Relaxed structures from a DFT study of the reaction Si* + NbCl5(g) → [1 Nb in Si's place, with 1 Cl adsorbed]* + SiCl4(g) at a top Si atom (originally bonded to 4 O) on amorphous SiO2 with 1.4 free OH per nm²

They can include metastable forms and reference structures, such as a clean host or a free molecule. Learned potentials proposed many of the starting structures, and made any amorphous part.

A slab (ClH8NbO58Si28), relaxed in r2SCAN+rVV10 with the first 34 atoms held:
96
Lattice="12.0481 0 0 -0.1842 12.0409 0 0 0 30" pbc="T T F"
H 6.495 8.504 6
H 1.397 2.37 6.221
H 5.891 4.253 6.189
H 11.44 11.547 6.235
O 0.269 11.591 6.618
O 0.771 2.226 6.933
O 8.161 3.645 7.092
H 10.633 4.226 7.212
Si 6.606 3.958 7.436
Si 6.571 8.685 7.449
Si 0.771 0.764 7.654
O 7.192 10.182 7.744
H 2.94 4.14 7.884
Si 9.444 3.98 8.027
O 5.941 2.668 8.148
O 7.549 7.546 8.092
O 5.076 8.57 8.086
O 2.237 0.405 8.21
O 6.488 5.182 8.481
O 9.145 0.083 8.704
O 11.695 0.874 8.784
O 9.067 5.368 8.81
O 3.884 10.753 8.875
O 9.703 2.679 8.951
Si 7.654 6.183 8.968
Si 7.948 10.878 9.001
Si 3.326 0.06 9.346
Si 10.2 1.178 9.301
Si 4.285 9.267 9.312
O 8.806 9.659 9.647
O 2.968 8.441 9.835
O 6.863 11.426 10.101
O 5.329 9.28 10.562
O 2.308 11.819 10.685
Si 3.13 4.324 9.322
O 3.083 5.907 9.535
Si 5.366 2.484 9.621
O 4.438 1.177 9.652
O 4.496 3.777 10.002
O 1.958 3.553 10.099
O 6.689 2.439 10.51
O 7.321 6.395 10.543
Si 2.841 7.051 10.618
O 10.43 1.177 10.924
O 11.779 3.398 11.16
O 1.377 6.862 11.278
Si 9.079 9.442 11.272
O 9.062 3.283 11.552
Si 1.31 3.356 11.554
Si 7.704 2.414 11.728
O 4.06 7.113 11.693
O 10.515 10.034 11.7
Si 7.094 11.568 11.696
Si 10.526 2.574 11.763
O 8.935 7.913 11.799
Si 4.999 8.429 11.942
O 8.134 0.87 11.973
Si 7.628 6.96 12.026
Si 1.925 0.292 12.124
O 7.956 10.275 12.098
O 1.809 1.928 12.164
O 0.267 11.762 12.468
O 1.639 4.617 12.571
O 6.388 7.882 12.555
Si 0.976 6.146 12.683
O 5.811 11.735 12.676
O 11.456 5.801 12.95
O 4.179 9.414 12.898
O 6.909 2.917 13.01
Si 11.185 10.738 13.006
O 7.82 5.796 13.146
O 2.779 11.735 13.22
O 10.826 2.67 13.363
O 1.414 7.247 13.802
O -0.14 9.548 13.845
O 10.019 11.549 13.843
Si 3.466 10.439 13.921
Nb 10.971 4.43 14.215
Si 5.925 11.86 14.323
Si 7.185 2.463 14.538
Si 1.013 8.651 14.57
O 8.614 1.659 14.706
Si 7.841 5.339 14.738
O 2.346 9.582 14.703
O 7.425 11.312 14.7
Si 9.04 0.069 14.844
O 6.038 1.356 14.88
O 4.667 11.009 14.88
O 9.416 5.089 15.065
O 7.159 3.923 15.232
H 7.039 7.358 15.281
O 0.147 4.381 15.394
O 7.146 6.476 15.639
O 0.431 8.274 16.025
H 0.702 7.446 16.424
Cl 9.563 11.832 16.719

A slab (ClH8NbO58Si28), relaxed in r2SCAN+rVV10 with the first 34 atoms held:
96
Lattice="12.0481 0 0 -0.1842 12.0409 0 0 0 30" pbc="T T F"
H 6.495 8.504 6
H 1.397 2.37 6.221
H 5.891 4.253 6.189
H 11.44 11.547 6.235
O 0.269 11.591 6.618
O 0.771 2.226 6.933
O 8.161 3.645 7.092
H 10.633 4.226 7.212
Si 6.606 3.958 7.436
Si 6.571 8.685 7.449
Si 0.771 0.764 7.654
O 7.192 10.182 7.744
H 2.94 4.14 7.884
Si 9.444 3.98 8.027
O 5.941 2.668 8.148
O 7.549 7.546 8.092
O 5.076 8.57 8.086
O 2.237 0.405 8.21
O 6.488 5.182 8.481
O 9.145 0.083 8.704
O 11.695 0.874 8.784
O 9.067 5.368 8.81
O 3.884 10.753 8.875
O 9.703 2.679 8.951
Si 7.654 6.183 8.968
Si 7.948 10.878 9.001
Si 3.326 0.06 9.346
Si 10.2 1.178 9.301
Si 4.285 9.267 9.312
O 8.806 9.659 9.647
O 2.968 8.441 9.835
O 6.863 11.426 10.101
O 5.329 9.28 10.562
O 2.308 11.819 10.685
Si 3.127 4.325 9.323
O 3.076 5.907 9.54
Si 5.364 2.485 9.62
O 4.437 1.178 9.652
O 4.494 3.779 10.001
O 1.955 3.551 10.098
O 6.685 2.438 10.513
O 7.324 6.396 10.544
Si 2.837 7.053 10.623
O 10.432 1.179 10.922
O 11.781 3.405 11.172
O 1.377 6.865 11.293
Si 9.081 9.443 11.271
O 9.061 3.286 11.542
Si 1.315 3.363 11.558
Si 7.705 2.418 11.726
O 4.061 7.114 11.694
O 10.518 10.037 11.695
Si 7.096 11.57 11.695
Si 10.524 2.577 11.76
O 8.938 7.915 11.8
Si 5 8.429 11.943
O 8.136 0.873 11.974
Si 7.632 6.96 12.028
Si 1.93 0.298 12.123
O 7.96 10.277 12.098
O 1.813 1.932 12.165
O 0.273 11.765 12.468
O 1.657 4.622 12.571
O 6.39 7.882 12.556
Si 0.985 6.147 12.701
O 5.815 11.736 12.677
O 4.181 9.414 12.901
O 6.915 2.92 13.011
O 11.474 5.785 12.986
Si 11.188 10.742 12.999
O 7.826 5.798 13.15
O 2.789 11.744 13.217
O 10.811 2.653 13.361
O 1.415 7.261 13.809
O -0.142 9.556 13.849
O 10.021 11.553 13.838
Si 3.472 10.447 13.919
Nb 10.976 4.4 14.235
Si 5.929 11.864 14.323
Si 7.185 2.47 14.54
Si 1.021 8.658 14.574
O 8.615 1.665 14.714
Si 7.851 5.341 14.743
O 2.344 9.604 14.705
O 7.43 11.317 14.701
Si 9.043 0.077 14.836
O 6.04 1.36 14.879
O 4.672 11.014 14.881
O 9.418 5.07 15.08
O 7.153 3.929 15.233
H 6.974 7.34 15.24
O 0.144 4.268 15.408
O 7.177 6.494 15.642
O 0.502 8.186 16.024
H 0.106 8.832 16.61
Cl 9.581 11.831 16.712

A slab (ClH8NbO58Si28), relaxed in r2SCAN+rVV10 with the first 34 atoms held:
96
Lattice="12.0481 0 0 -0.1842 12.0409 0 0 0 30" pbc="T T F"
H 6.495 8.504 6
H 1.397 2.37 6.221
H 5.891 4.253 6.189
H 11.44 11.547 6.235
O 0.269 11.591 6.618
O 0.771 2.226 6.933
O 8.161 3.645 7.092
H 10.633 4.226 7.212
Si 6.606 3.958 7.436
Si 6.571 8.685 7.449
Si 0.771 0.764 7.654
O 7.192 10.182 7.744
H 2.94 4.14 7.884
Si 9.444 3.98 8.027
O 5.941 2.668 8.148
O 7.549 7.546 8.092
O 5.076 8.57 8.086
O 2.237 0.405 8.21
O 6.488 5.182 8.481
O 9.145 0.083 8.704
O 11.695 0.874 8.784
O 9.067 5.368 8.81
O 3.884 10.753 8.875
O 9.703 2.679 8.951
Si 7.654 6.183 8.968
Si 7.948 10.878 9.001
Si 3.326 0.06 9.346
Si 10.2 1.178 9.301
Si 4.285 9.267 9.312
O 8.806 9.659 9.647
O 2.968 8.441 9.835
O 6.863 11.426 10.101
O 5.329 9.28 10.562
O 2.308 11.819 10.685
Si 3.128 4.325 9.324
O 3.075 5.907 9.542
Si 5.366 2.485 9.621
O 4.438 1.177 9.653
O 4.495 3.778 10.002
O 1.956 3.552 10.099
O 6.69 2.438 10.509
O 7.323 6.396 10.543
Si 2.837 7.053 10.625
O 10.432 1.178 10.922
O 11.779 3.405 11.169
O 1.377 6.867 11.296
Si 9.082 9.442 11.271
O 9.062 3.284 11.55
Si 1.313 3.363 11.559
Si 7.705 2.416 11.727
O 4.061 7.115 11.695
O 10.518 10.036 11.696
Si 7.097 11.569 11.696
Si 10.526 2.574 11.762
O 8.938 7.914 11.799
Si 5 8.43 11.943
O 8.137 0.871 11.974
Si 7.631 6.96 12.028
Si 1.931 0.298 12.124
O 7.96 10.276 12.099
O 1.81 1.932 12.165
O 0.275 11.762 12.47
O 1.653 4.622 12.573
O 6.39 7.884 12.555
Si 0.98 6.148 12.702
O 5.816 11.734 12.679
O 4.181 9.416 12.899
O 6.907 2.916 13.008
O 11.469 5.784 12.983
Si 11.188 10.741 13.001
O 7.821 5.798 13.148
O 2.793 11.749 13.216
O 10.82 2.647 13.361
O 1.407 7.26 13.814
O 10.021 11.553 13.838
O -0.144 9.554 13.852
Si 3.474 10.449 13.917
Nb 10.974 4.397 14.233
Si 5.931 11.863 14.325
Si 7.18 2.47 14.537
Si 1.023 8.66 14.576
O 8.613 1.667 14.707
Si 7.845 5.339 14.74
O 2.345 9.608 14.702
O 7.432 11.317 14.704
Si 9.044 0.081 14.835
O 6.038 1.358 14.881
O 4.673 11.012 14.882
O 9.413 5.062 15.073
O 7.145 3.928 15.229
H 6.99 7.345 15.252
O 0.14 4.275 15.409
O 7.17 6.488 15.641
O 0.517 8.198 16.035
H 0.22 8.867 16.654
Cl 9.585 11.846 16.711
